Relaxed crystal structures

BaZnH4 (Pnma), relaxed in r2SCAN:
{"group": "Pnma", "cell": {"a": 9.017, "b": 5.202, "c": 7.119}, "sites": [["Ba", "4c", 0.1862, 0.25, 0.1559], ["Zn", "4c", 0.0545, 0.25, 0.6922], ["H", "4c", 0.1849, 0.25, 0.5343], ["H", "4c", 0.3804, 0.25, 0.8654], ["H", "8d", 0.084, -0.0011, 0.8286]]}

BaCaH4 (Pnma), relaxed in r2SCAN:
{"group": "Pnma", "cell": {"a": 6.967, "b": 5.762, "c": 8.833}, "sites": [["Ba", "4c", 0.0648, 0.25, 0.119], ["Ca", "4c", 0.0514, 0.25, 0.5956], ["H", "4c", 0.9037, 0.25, 0.8425], ["H", "4c", 0.9149, 0.25, 0.371], ["H", "8d", 0.7167, 0.0082, 0.0811]]}

BaCdH4 (Pnma), relaxed in r2SCAN:
{"group": "Pnma", "cell": {"a": 9.27, "b": 5.446, "c": 7.319}, "sites": [["Ba", "4c", 0.1853, 0.25, 0.1492], ["Cd", "4c", 0.0497, 0.25, 0.6803], ["H", "4c", 0.1913, 0.25, 0.513], ["H", "4c", 0.3589, 0.25, 0.8615], ["H", "8d", 0.0841, -0.0158, 0.8298]]}

BaCH4 (Pnma), relaxed in r2SCAN:
{"group": "Pnma", "cell": {"a": 17.903, "b": 4.095, "c": 4.043}, "sites": [["Ba", "4c", 0.0901, 0.25, 0.748], ["C", "4c", 0.8294, 0.25, 0.7121], ["H", "4c", -0.0002, 0.25, 0.2481], ["H", "4c", 0.8098, 0.25, 0.452], ["H", "8d", 0.7983, 0.0403, 0.8158]]}

BaSiH4 (Pnma), relaxed in r2SCAN:
{"group": "Pnma", "cell": {"a": 14.506, "b": 4.644, "c": 5.166}, "sites": [["Ba", "4c", 0.0852, 0.25, 0.7578], ["Si", "4c", 0.8425, 0.25, 0.784], ["H", "4c", 0.0246, 0.25, 0.2554], ["H", "4c", 0.8874, 0.25, 0.5158], ["H", "8d", 0.7759, 0.005, 0.7246]]}

BaBeH4 (Pnma), relaxed in r2SCAN:
{"group": "Pnma", "cell": {"a": 8.749, "b": 4.987, "c": 6.885}, "sites": [["Ba", "4c", 0.1863, 0.25, 0.1603], ["Be", "4c", 0.057, 0.25, 0.6987], ["H", "4c", 0.1754, 0.25, 0.5523], ["H", "4c", 0.3993, 0.25, 0.8633], ["H", "8d", 0.0822, 0.019, 0.8225]]}

BaBeNH3 (Pnma), relaxed in r2SCAN:
{"group": "Pnma", "cell": {"a": 4.848, "b": 5.218, "c": 11.584}, "sites": [["Ba", "4c", 0.2313, 0.25, 0.1073], ["Be", "4c", 0.6609, 0.25, 0.6813], ["N", "4c", 0.8245, 0.25, 0.8067], ["H", "4c", 0.6821, 0.25, 0.8717], ["H", "8d", 0.7606, 0.0204, 0.5977]]}

BaBeH2F2 (Pnma), relaxed in r2SCAN:
{"group": "Pnma", "cell": {"a": 8.701, "b": 5.262, "c": 6.983}, "sites": [["Ba", "4c", 0.1844, 0.25, 0.1569], ["Be", "4c", 0.0567, 0.25, 0.6845], ["H", "4c", 0.1778, 0.25, 0.5406], ["H", "4c", 0.3978, 0.25, 0.8801], ["F", "8d", 0.0827, 0.0137, 0.8193]]}

BaMgH3Cl (Pnma), relaxed in r2SCAN0:
{"group": "Pnma", "cell": {"a": 9.319, "b": 5.693, "c": 8.215}, "sites": [["Ba", "4c", 0.174, 0.25, 0.1642], ["Mg", "4c", 0.9991, 0.25, 0.5329], ["Cl", "4c", 0.996, 0.25, 0.8375], ["H", "4c", 0.9421, 0.25, 0.3108], ["H", "8d", 0.6419, 0.0122, 0.0375]]}

BaMgH3F (Pnma), relaxed in r2SCAN0:
{"group": "Pnma", "cell": {"a": 9.463, "b": 5.664, "c": 7.117}, "sites": [["Ba", "4c", 0.1552, 0.25, 0.1226], ["Mg", "4c", 0.9942, 0.25, 0.5488], ["H", "4c", 0.9867, 0.25, 0.8189], ["F", "4c", 0.9178, 0.25, 0.2798], ["H", "8d", 0.6354, 0.0227, 0.0515]]}

BaBeHF3 (Pnma), relaxed in r2SCAN:
{"group": "Pnma", "cell": {"a": 8.835, "b": 5.262, "c": 6.999}, "sites": [["Ba", "4c", 0.1862, 0.25, 0.1548], ["Be", "4c", 0.0564, 0.25, 0.6883], ["H", "4c", 0.1676, 0.25, 0.5367], ["F", "4c", 0.3874, 0.25, 0.8671], ["F", "8d", 0.0827, 0.0124, 0.82]]}

BaBeH2F2 (Pnma), relaxed in r2SCAN0:
{"group": "Pnma", "cell": {"a": 8.898, "b": 4.938, "c": 6.963}, "sites": [["Ba", "4c", 0.1922, 0.25, 0.1579], ["Be", "4c", 0.0526, 0.25, 0.7103], ["F", "4c", 0.1688, 0.25, 0.546], ["F", "4c", 0.3879, 0.25, 0.8557], ["H", "8d", 0.0784, 0.0119, 0.8303]]}

BaVO3Br (Pnma), relaxed in r2SCAN0:
{"group": "Pnma", "cell": {"a": 10.34, "b": 5.19, "c": 10.563}, "sites": [["Ba", "4c", 0.0946, 0.25, 0.1902], ["V", "4c", 0.9496, 0.25, 0.4837], ["Br", "4c", 1.082, 0.25, 0.8752], ["O", "4c", 0.8364, 0.25, 0.3791], ["O", "8d", 0.572, 0.0107, 0.0872]]}

BaVO3Br (Pnma), relaxed in r2SCAN:
{"group": "Pnma", "cell": {"a": 10.787, "b": 5.337, "c": 7.498}, "sites": [["Ba", "4c", 0.296, 0.25, 0.3982], ["V", "4c", 0.9578, 0.25, 0.546], ["Br", "4c", 0.1012, 0.25, 0.0704], ["O", "4c", 0.8617, 0.25, 0.7114], ["O", "8d", 0.0921, 0.0076, 0.5907]]}

BaMgH3Cl (Pnma), relaxed in r2SCAN:
{"group": "Pnma", "cell": {"a": 10.653, "b": 5.355, "c": 7.092}, "sites": [["Ba", "4c", 0.3005, 0.25, 0.4066], ["Mg", "4c", 0.9629, 0.25, 0.5782], ["Cl", "4c", 0.0962, 0.25, 0.0862], ["H", "4c", 0.8227, 0.25, 0.7236], ["H", "8d", 0.099, 0.0074, 0.5953]]}

BaMgH3Br (Pnma), relaxed in r2SCAN0:
{"group": "Pnma", "cell": {"a": 10.959, "b": 5.519, "c": 7.114}, "sites": [["Ba", "4c", 0.2955, 0.25, 0.4108], ["Mg", "4c", 0.9645, 0.25, 0.5743], ["Br", "4c", 0.0945, 0.25, 0.0819], ["H", "4c", 0.8291, 0.25, 0.7235], ["H", "8d", 0.098, 0.0093, 0.5929]]}

BaVO3Cl (Pnma), relaxed in r2SCAN:
{"group": "Pnma", "cell": {"a": 10.517, "b": 5.271, "c": 7.391}, "sites": [["Ba", "4c", 0.3043, 0.25, 0.4033], ["V", "4c", 0.957, 0.25, 0.5481], ["Cl", "4c", 0.1044, 0.25, 0.0754], ["O", "4c", 0.8565, 0.25, 0.7136], ["O", "8d", 0.093, 0.0074, 0.5945]]}
